Relaxed structures from a DFT study of Mn at the Σ11 (113)[1-10] symmetric tilt grain boundary in fcc Rh

They can include metastable forms and reference structures, such as a clean host or a free molecule. Learned potentials proposed many of the starting structures, and made any amorphous part.

A slab (MnRh167, net moment 0.3 μB), relaxed in r2SCAN with the first 21 atoms held:
168
Lattice="9.4061 4.4566 0 0 8.9132 0 0 0 39.15" pbc="T T F"
Rh 1.341 5.662 18.885
Rh 4.028 5.662 18.885
Rh 6.716 5.662 18.885
Rh 9.403 5.662 18.885
Rh 2.685 10.119 18.885
Rh 5.372 10.119 18.885
Rh 8.059 10.119 18.885
Rh 1.341 3.236 20.149
Rh 4.028 3.236 20.149
Rh 6.716 3.236 20.149
Rh 2.685 7.693 20.149
Rh 5.372 7.693 20.149
Rh 8.059 7.693 20.149
Rh 9.403 12.149 20.149
Rh 1.341 5.663 21.413
Rh 4.028 5.664 21.413
Rh 6.716 5.664 21.413
Rh 9.403 5.664 21.413
Rh 2.685 10.12 21.413
Rh 5.372 10.12 21.413
Rh 8.059 10.12 21.413
Rh 1.339 5.701 6.478
Rh 4.027 5.701 6.478
Rh 6.714 5.701 6.478
Rh 9.402 5.701 6.478
Rh 2.683 10.157 6.478
Rh 5.371 10.157 6.478
Rh 8.058 10.157 6.478
Rh 1.341 3.256 7.441
Rh 4.028 3.256 7.441
Rh 6.716 3.256 7.441
Rh 2.685 7.712 7.441
Rh 5.372 7.712 7.441
Rh 8.06 7.712 7.441
Rh 9.403 12.169 7.441
Rh 1.34 0.791 8.647
Rh 2.684 5.247 8.647
Rh 5.372 5.247 8.647
Rh 8.059 5.247 8.647
Rh 4.028 9.704 8.647
Rh 6.715 9.704 8.647
Rh 9.403 9.704 8.647
Rh 2.684 2.836 9.777
Rh 5.371 2.836 9.777
Rh 1.34 7.292 9.777
Rh 4.028 7.292 9.777
Rh 6.715 7.292 9.777
Rh 9.402 7.292 9.777
Rh 8.059 11.749 9.777
Rh 1.341 4.864 10.913
Rh 4.028 4.864 10.913
Rh 6.716 4.864 10.913
Rh 9.403 4.864 10.913
Rh 2.685 9.321 10.913
Rh 5.372 9.321 10.913
Rh 8.059 9.321 10.913
Rh 1.34 2.433 12.052
Rh 4.027 2.433 12.053
Rh 2.683 6.89 12.052
Rh 5.371 6.89 12.053
Rh 8.058 6.89 12.053
Rh 6.715 11.346 12.053
Rh 9.402 11.346 12.053
Rh 2.683 4.458 13.217
Rh 5.371 4.458 13.217
Rh 8.058 4.458 13.217
Rh 1.339 8.915 13.217
Rh 4.027 8.915 13.217
Rh 6.714 8.915 13.217
Rh 9.402 8.915 13.217
Rh 2.683 2.026 14.351
Rh 1.339 6.482 14.351
Rh 4.027 6.482 14.351
Rh 6.714 6.482 14.351
Rh 9.402 6.483 14.351
Rh 5.37 10.939 14.351
Rh 8.058 10.939 14.351
Rh 1.34 4.048 15.504
Rh 4.027 4.048 15.504
Rh 6.715 4.048 15.504
Rh 2.683 8.505 15.504
Rh 5.371 8.505 15.504
Rh 8.059 8.505 15.504
Rh 9.402 12.961 15.504
Rh 1.34 1.623 16.642
Rh 2.683 6.08 16.642
Rh 5.371 6.08 16.642
Rh 8.059 6.08 16.642
Rh 4.028 10.537 16.642
Rh 6.715 10.536 16.642
Rh 9.402 10.537 16.642
Rh 2.684 3.644 17.821
Rh 5.371 3.644 17.821
Rh 1.34 8.101 17.821
Rh 4.028 8.1 17.821
Rh 6.715 8.1 17.821
Rh 9.402 8.1 17.822
Rh 8.059 12.557 17.821
Rh 2.683 3.646 22.473
Rh 5.371 3.646 22.474
Rh 1.34 8.101 22.474
Rh 4.028 8.101 22.473
Rh 6.714 8.103 22.475
Rh 9.402 8.102 22.473
Rh 8.057 12.558 22.473
Rh 1.34 1.626 23.654
Rh 2.684 6.082 23.655
Rh 5.374 6.083 23.657
Rh 8.059 6.082 23.655
Rh 4.027 10.539 23.656
Rh 6.712 10.54 23.657
Rh 9.402 10.539 23.655
Rh 1.34 4.051 24.796
Rh 4.027 4.053 24.795
Rh 6.715 4.052 24.797
Rh 2.683 8.508 24.797
Rh 5.371 8.509 24.797
Rh 8.059 8.51 24.795
Rh 9.402 12.965 24.797
Rh 2.68 2.028 25.935
Rh 1.339 6.484 25.935
Rh 4.028 6.483 25.936
Rh 6.718 6.486 25.941
Rh 9.404 6.485 25.935
Rh 5.367 10.942 25.941
Rh 8.057 10.94 25.936
Rh 2.683 4.458 27.096
Rh 5.372 4.461 27.095
Rh 8.06 4.458 27.093
Rh 1.34 8.919 27.1
Rh 4.025 8.915 27.093
Rh 6.713 8.918 27.096
Rh 9.401 8.915 27.096
Rh 1.34 2.44 28.243
Rh 4.035 2.434 28.228
Rh 2.684 6.889 28.236
Rh 5.371 6.89 28.242
Rh 8.051 6.89 28.228
Rh 6.716 11.347 28.243
Rh 9.402 11.345 28.237
Rh 0 0.415 29.37
Rh 1.34 4.858 29.383
Rh 4.027 4.861 29.374
Rh 6.719 4.861 29.375
Rh 2.681 9.328 29.37
Rh 5.368 9.318 29.374
Rh 8.059 9.317 29.373
Rh 0.007 2.826 30.526
Rh 2.675 2.825 30.526
Rh 5.364 2.822 30.504
Rh 1.34 7.258 30.505
Rh 4.024 7.288 30.497
Rh 6.723 7.279 30.504
Rh 8.063 11.744 30.497
Rh 1.341 0.806 31.691
Rh 2.683 5.281 31.688
Rh 5.372 5.288 31.705
Rh 8.072 5.292 31.704
Rh 4.016 9.749 31.705
Rh 6.716 9.745 31.705
Rh 9.404 9.738 31.689
Rh 4.064 3.277 32.685
Rh 6.729 3.28 32.672
Rh 2.688 7.725 32.682
Rh 5.356 7.737 32.673
Rh 8.021 7.732 32.685
Rh 9.397 12.181 32.682
Mn 1.34 3.235 32.768

A slab (MnRh167, net moment 1.1 μB), relaxed in r2SCAN with the first 21 atoms held:
168
Lattice="9.4061 4.4566 0 0 8.9132 0 0 0 39.15" pbc="T T F"
Rh 1.341 5.662 18.885
Rh 4.028 5.662 18.885
Rh 6.716 5.662 18.885
Rh 9.403 5.662 18.885
Rh 2.685 10.119 18.885
Rh 5.372 10.119 18.885
Rh 8.059 10.119 18.885
Rh 1.341 3.236 20.149
Rh 4.028 3.236 20.149
Rh 6.716 3.236 20.149
Rh 2.685 7.693 20.149
Rh 5.372 7.693 20.149
Rh 8.059 7.693 20.149
Rh 9.403 12.149 20.149
Rh 1.341 5.663 21.413
Rh 4.028 5.664 21.413
Rh 6.716 5.664 21.413
Rh 9.403 5.664 21.413
Rh 2.685 10.12 21.413
Rh 5.372 10.12 21.413
Rh 8.059 10.12 21.413
Rh 1.339 5.753 6.446
Rh 0.011 1.238 6.454
Rh 4.014 5.693 6.475
Rh 6.712 5.698 6.471
Rh 2.669 10.151 6.454
Rh 5.374 10.155 6.471
Rh 8.071 10.15 6.474
Rh 4.033 3.24 7.448
Mn 1.341 3.278 7.358
Rh 6.724 3.252 7.442
Rh 5.364 7.708 7.441
Rh 8.055 7.696 7.448
Rh 2.695 7.713 7.464
Rh 9.393 12.17 7.464
Rh 1.34 0.811 8.638
Rh -0.001 5.245 8.632
Rh 2.681 5.246 8.632
Rh 5.372 5.245 8.643
Rh 8.069 5.256 8.641
Rh 4.018 9.713 8.641
Rh 6.715 9.701 8.643
Rh 0.002 2.84 9.771
Rh 2.679 2.84 9.771
Rh 5.368 2.835 9.781
Rh 1.34 7.296 9.78
Rh 4.03 7.295 9.782
Rh 6.718 7.292 9.781
Rh 8.057 11.752 9.782
Rh 1.34 4.867 10.897
Rh 4.027 4.863 10.909
Rh 6.716 4.862 10.909
Rh 9.403 4.869 10.913
Rh 2.684 9.325 10.913
Rh 5.371 9.318 10.909
Rh 8.061 9.319 10.909
Rh 1.34 2.437 12.046
Rh 4.036 2.43 12.065
Rh 2.684 6.887 12.053
Rh 5.369 6.889 12.055
Rh 8.049 6.887 12.065
Rh 6.717 11.345 12.055
Rh 9.402 11.344 12.052
Rh 2.683 4.456 13.214
Rh 5.372 4.459 13.216
Rh 8.06 4.456 13.219
Rh 1.34 8.916 13.213
Rh 4.025 8.912 13.219
Rh 6.713 8.915 13.216
Rh 9.402 8.913 13.214
Rh 6.717 6.483 14.349
Rh 5.368 10.94 14.349
Rh 2.681 2.026 14.352
Rh 1.34 6.482 14.35
Rh 4.027 6.481 14.351
Rh 9.403 6.482 14.352
Rh 8.058 10.938 14.351
Rh 1.34 4.048 15.503
Rh 4.026 4.049 15.504
Rh 6.715 4.048 15.504
Rh 2.683 8.504 15.504
Rh 5.371 8.505 15.505
Rh 8.06 8.505 15.504
Rh 9.403 12.961 15.504
Rh 1.34 1.623 16.643
Rh 2.684 6.08 16.641
Rh 5.374 6.081 16.64
Rh 8.059 6.08 16.643
Rh 4.028 10.536 16.642
Rh 6.713 10.537 16.639
Rh 9.402 10.536 16.641
Rh 2.684 3.644 17.822
Rh 5.371 3.645 17.82
Rh 1.34 8.1 17.821
Rh 4.028 8.1 17.821
Rh 6.715 8.101 17.82
Rh 9.402 8.101 17.822
Rh 8.058 12.556 17.821
Rh 2.683 3.645 22.473
Rh 5.371 3.645 22.473
Rh 1.34 8.102 22.473
Rh 4.027 8.102 22.473
Rh 6.715 8.102 22.473
Rh 9.402 8.102 22.473
Rh 8.058 12.559 22.473
Rh 1.34 1.626 23.655
Rh 2.683 6.083 23.656
Rh 5.371 6.082 23.655
Rh 8.059 6.083 23.656
Rh 4.027 10.539 23.656
Rh 6.715 10.539 23.655
Rh 9.402 10.539 23.655
Rh 1.34 4.052 24.798
Rh 4.027 4.052 24.798
Rh 6.715 4.052 24.797
Rh 2.683 8.509 24.798
Rh 5.371 8.509 24.797
Rh 8.059 8.509 24.798
Rh 9.402 12.966 24.797
Rh 2.683 2.028 25.936
Rh 1.339 6.485 25.936
Rh 4.027 6.485 25.936
Rh 6.714 6.484 25.936
Rh 9.402 6.485 25.936
Rh 5.37 10.941 25.936
Rh 8.058 10.941 25.936
Rh 2.683 4.46 27.097
Rh 5.371 4.46 27.097
Rh 8.058 4.46 27.097
Rh 1.339 8.917 27.097
Rh 4.027 8.917 27.097
Rh 6.714 8.917 27.097
Rh 9.402 8.917 27.097
Rh 1.341 2.435 28.241
Rh 4.028 2.435 28.241
Rh 2.684 6.892 28.241
Rh 5.372 6.892 28.241
Rh 8.059 6.892 28.241
Rh 6.715 11.348 28.241
Rh 9.403 11.348 28.241
Rh 1.34 4.863 29.372
Rh 4.028 4.863 29.372
Rh 6.715 4.863 29.372
Rh 9.403 4.863 29.372
Rh 2.684 9.32 29.372
Rh 5.372 9.32 29.372
Rh 8.059 9.32 29.372
Rh 2.684 2.819 30.505
Rh 5.371 2.819 30.505
Rh 1.34 7.275 30.505
Rh 4.028 7.275 30.505
Rh 6.715 7.275 30.505
Rh 9.402 7.275 30.505
Rh 8.059 11.732 30.505
Rh 1.341 0.826 31.71
Rh 2.685 5.282 31.71
Rh 5.372 5.282 31.71
Rh 8.06 5.282 31.71
Rh 4.029 9.739 31.71
Rh 6.716 9.739 31.71
Rh 9.404 9.739 31.71
Rh 1.339 3.272 32.673
Rh 4.027 3.272 32.673
Rh 6.714 3.272 32.673
Rh 2.683 7.729 32.673
Rh 5.371 7.728 32.673
Rh 8.058 7.728 32.673
Rh 9.402 12.185 32.673

A slab (MnRh168, net moment 2.4 μB), relaxed in r2SCAN with the first 21 atoms held:
169
Lattice="9.4061 4.4566 0 0 8.9132 0 0 0 39.15" pbc="T T F"
Rh 1.341 5.662 18.885
Rh 4.028 5.662 18.885
Rh 6.716 5.662 18.885
Rh 9.403 5.662 18.885
Rh 2.685 10.119 18.885
Rh 5.372 10.119 18.885
Rh 8.059 10.119 18.885
Rh 1.341 3.236 20.149
Rh 4.028 3.236 20.149
Rh 6.716 3.236 20.149
Rh 2.685 7.693 20.149
Rh 5.372 7.693 20.149
Rh 8.059 7.693 20.149
Rh 9.403 12.149 20.149
Rh 1.341 5.663 21.413
Rh 4.028 5.664 21.413
Rh 6.716 5.664 21.413
Rh 9.403 5.664 21.413
Rh 2.685 10.12 21.413
Rh 5.372 10.12 21.413
Rh 8.059 10.12 21.413
Rh 1.34 5.701 6.478
Rh 4.027 5.701 6.478
Rh 6.715 5.701 6.478
Rh 9.402 5.701 6.478
Rh 2.683 10.158 6.478
Rh 5.371 10.158 6.478
Rh 8.058 10.158 6.478
Rh 1.341 3.256 7.441
Rh 4.029 3.256 7.441
Rh 6.716 3.256 7.441
Rh 2.685 7.712 7.441
Rh 5.372 7.712 7.441
Rh 8.06 7.713 7.441
Rh 9.403 12.169 7.441
Rh 1.341 0.791 8.647
Rh 2.684 5.248 8.647
Rh 5.372 5.248 8.647
Rh 8.059 5.248 8.647
Rh 4.028 9.704 8.647
Rh 6.715 9.704 8.647
Rh 9.403 9.704 8.647
Rh 2.684 2.836 9.777
Rh 5.371 2.836 9.777
Rh 1.34 7.293 9.777
Rh 4.028 7.293 9.777
Rh 6.715 7.293 9.777
Rh 9.402 7.292 9.777
Rh 8.059 11.749 9.777
Rh 1.341 4.865 10.913
Rh 4.028 4.865 10.913
Rh 6.716 4.865 10.913
Rh 9.403 4.865 10.913
Rh 2.685 9.321 10.913
Rh 5.372 9.321 10.913
Rh 8.059 9.321 10.913
Rh 1.34 2.433 12.052
Rh 4.027 2.433 12.052
Rh 2.683 6.89 12.053
Rh 5.371 6.89 12.053
Rh 8.058 6.89 12.053
Rh 6.715 11.347 12.053
Rh 9.402 11.347 12.053
Rh 2.683 4.458 13.217
Rh 5.371 4.458 13.217
Rh 8.058 4.458 13.217
Rh 1.339 8.915 13.217
Rh 4.027 8.915 13.217
Rh 6.714 8.915 13.217
Rh 9.402 8.915 13.217
Rh 2.683 2.026 14.351
Rh 1.339 6.483 14.351
Rh 4.027 6.483 14.351
Rh 6.714 6.483 14.351
Rh 9.402 6.483 14.351
Rh 5.371 10.939 14.351
Rh 8.058 10.94 14.351
Rh 1.34 4.048 15.504
Rh 4.027 4.048 15.504
Rh 6.715 4.048 15.504
Rh 2.684 8.505 15.504
Rh 5.371 8.505 15.504
Rh 8.059 8.505 15.504
Rh 9.402 12.961 15.504
Rh 1.34 1.624 16.642
Rh 2.684 6.08 16.642
Rh 5.371 6.08 16.642
Rh 8.059 6.08 16.642
Rh 4.028 10.537 16.642
Rh 6.715 10.537 16.642
Rh 9.402 10.537 16.642
Rh 2.684 3.644 17.821
Rh 5.372 3.644 17.821
Rh 1.34 8.1 17.822
Rh 4.028 8.1 17.821
Rh 6.715 8.1 17.821
Rh 9.402 8.1 17.821
Rh 8.059 12.557 17.821
Rh 2.683 3.645 22.474
Rh 5.371 3.646 22.475
Rh 1.34 8.102 22.473
Rh 4.027 8.102 22.474
Rh 6.715 8.102 22.474
Rh 9.401 8.102 22.474
Rh 8.059 12.559 22.474
Rh 1.339 1.626 23.656
Rh 2.684 6.083 23.657
Rh 5.371 6.082 23.656
Rh 8.058 6.082 23.654
Rh 4.028 10.539 23.656
Rh 6.715 10.539 23.654
Rh 9.403 10.539 23.656
Rh 1.341 4.052 24.798
Rh 4.026 4.052 24.798
Rh 6.714 4.052 24.797
Rh 2.683 8.509 24.798
Rh 5.37 8.508 24.797
Rh 8.059 8.508 24.797
Rh 9.404 12.965 24.797
Rh 2.683 2.028 25.936
Rh 1.34 6.484 25.939
Rh 4.026 6.484 25.938
Rh 6.713 6.485 25.939
Rh 9.403 6.485 25.935
Rh 5.37 10.942 25.935
Rh 8.059 10.941 25.939
Rh 2.683 4.46 27.099
Rh 5.369 4.46 27.097
Rh 8.053 4.458 27.088
Rh 1.337 8.917 27.094
Rh 4.029 8.917 27.094
Rh 6.72 8.915 27.088
Rh 9.404 8.916 27.098
Rh 1.342 2.434 28.245
Rh 4.026 2.435 28.245
Rh 2.684 6.892 28.247
Rh 5.373 6.891 28.241
Rh 8.06 6.89 28.234
Rh 6.714 11.347 28.234
Rh 9.401 11.348 28.241
Rh 1.341 4.862 29.38
Rh 4.027 4.862 29.38
Rh 6.714 4.863 29.372
Rh 9.397 4.863 29.363
Rh 2.684 9.317 29.368
Rh 5.377 9.319 29.363
Rh 8.06 9.32 29.373
Rh 2.684 2.812 30.514
Rh 5.374 2.818 30.505
Rh 1.338 7.281 30.511
Rh 4.029 7.281 30.511
Rh 6.717 7.281 30.506
Rh 9.399 7.275 30.505
Rh 8.056 11.738 30.506
Rh 1.306 0.82 31.704
Rh 2.685 5.285 31.716
Rh 5.377 5.294 31.712
Rh 8.047 5.28 31.71
Rh 4.064 9.733 31.705
Rh 6.729 9.737 31.711
Rh 9.4 9.751 31.712
Rh 1.34 3.28 32.691
Rh 4.027 3.28 32.691
Rh 6.709 3.27 32.678
Rh 2.684 7.727 32.707
Rh 5.378 7.726 32.689
Rh 8.064 7.726 32.679
Rh 9.395 12.183 32.689
Mn 2.685 1.282 33.812
